Computed properties of SrAt2 (P-3m1)

This crystal was modelled from CaAt2 (P-3m1; itself a constructed crystal) by replacing Ca by Sr.

VASP relaxed the cell in HSE06+D3, with PBE PAW potentials (Sr_sv, At), a 520 eV cutoff, Gaussian smearing of 0.02 eV, 25% exact exchange screened at 0.2 1/Å, and energies, forces and stresses corrected to twice the k-points along each axis by r2SCAN's change. That geometry also served for mBJ+SOC (VASP) and MVS (VASP). A copy was also relaxed with r2SCAN+D3(BJ) (VASP).

Computing times, on virtual CPUs of a shared Intel Xeon server
Method | k-points | One run
HSE06+D3 (VASP) | 4×4×2 | 2.6 min on 1 CPU
r2SCAN+D3(BJ) (VASP) | 8×8×4 | 89 s on 1 CPU
MVS (VASP) | 8×8×4 | 73 s on 1 CPU
mBJ+SOC (VASP) | 8×8×4 | 9.5 min on 1 CPU
DD-RSH-CAM (VASP) | 4×4×2 | 79 s on 2 CPUs
HSE06+BSE (VASP) | 8×8×5 | 26 min on 16 CPUs
One run is the wall time to compute the 3-atom cell from scratch, at fixed geometry with those k-points, plus any analysis of its bands, orbitals and charges, which differs between methods. One run of DD-RSH-CAM (VASP) leaves out the run for its permittivity. Semilocal runs correct the energies, forces and stresses of HSE06+D3 (VASP) for a coarse k-mesh, and a single run's time leaves them out. The time of a method with +BSE in its name includes its semilocal bands and screening, but not the run whose gap it borrows.

Spin-orbit coupling splits the 6p bands of At by 2 eV or more, so the gaps, masses and densities of states of a method without it are rough. HSE06+D3 (VASP): In tests on layered crystals, this functional mostly had a layer's own lattice within 1%, but put the layers 2 to 3% too far apart. MVS is the meta-GGA “made very simple”, a forerunner of SCAN. The HSE06+D3 k-mesh is coarse, which can put its gap about 0.05 eV off.

The crystal is trigonal (P-3m1). Its primitive cell in POSCAR format:
SrAt2
1.0
-2.4255 4.2011 0
-2.4255 -4.2011 0
0 0 7.3535
Sr At
1 2
Direct
0 0 0
0.3333 0.6667 0.2576
0.6667 0.3333 0.7424

Sr has 6 At at 3.38 Å.

At 0 K, rev-vdW-DF2 in the program VASP finds no imaginary vibration at the zone centre.

Property | Method and value
Band gap (eV) | HSE06+D3 gives 3.79, r2SCAN+D3(BJ) gives 3.48, mBJ+SOC gives 3.34, MVS gives 4.34
Formation energy (eV/atom) | r2SCAN+D3(BJ) gives −1.960
Volume per atom (Å³) | HSE06+D3 gives 49.95, r2SCAN+D3(BJ) gives 48.81
Bulk modulus (GPa) | HSE06+D3 gives 9, r2SCAN+D3(BJ) gives 11
Harmonic-mean electron mass (m_e) | r2SCAN+D3(BJ) gives 0.226, MVS gives 0.659
Harmonic-mean hole mass (m_e) | r2SCAN+D3(BJ) gives 0.58, MVS gives 0.74

In HSE06+D3 the gap is direct; the valence edge is mainly At p; the conduction edge is mainly At s and Sr s. Excitons were added by the Bethe-Salpeter equation (HSE06+BSE, in VASP), on r2SCAN bands moved rigidly to the gap of HSE06+D3. The equation's k-mesh and limited bands can put its refractive index 5% off, or 10% near the absorption edge. HSE06's gap is often 1 to 3 eV too narrow in a wide-gap crystal, and about 1 eV in a thin film, which puts the excitons too low by as much, and an index up to 15% too high. In HSE06+BSE, the mean refractive index at 589 nm is 2.27.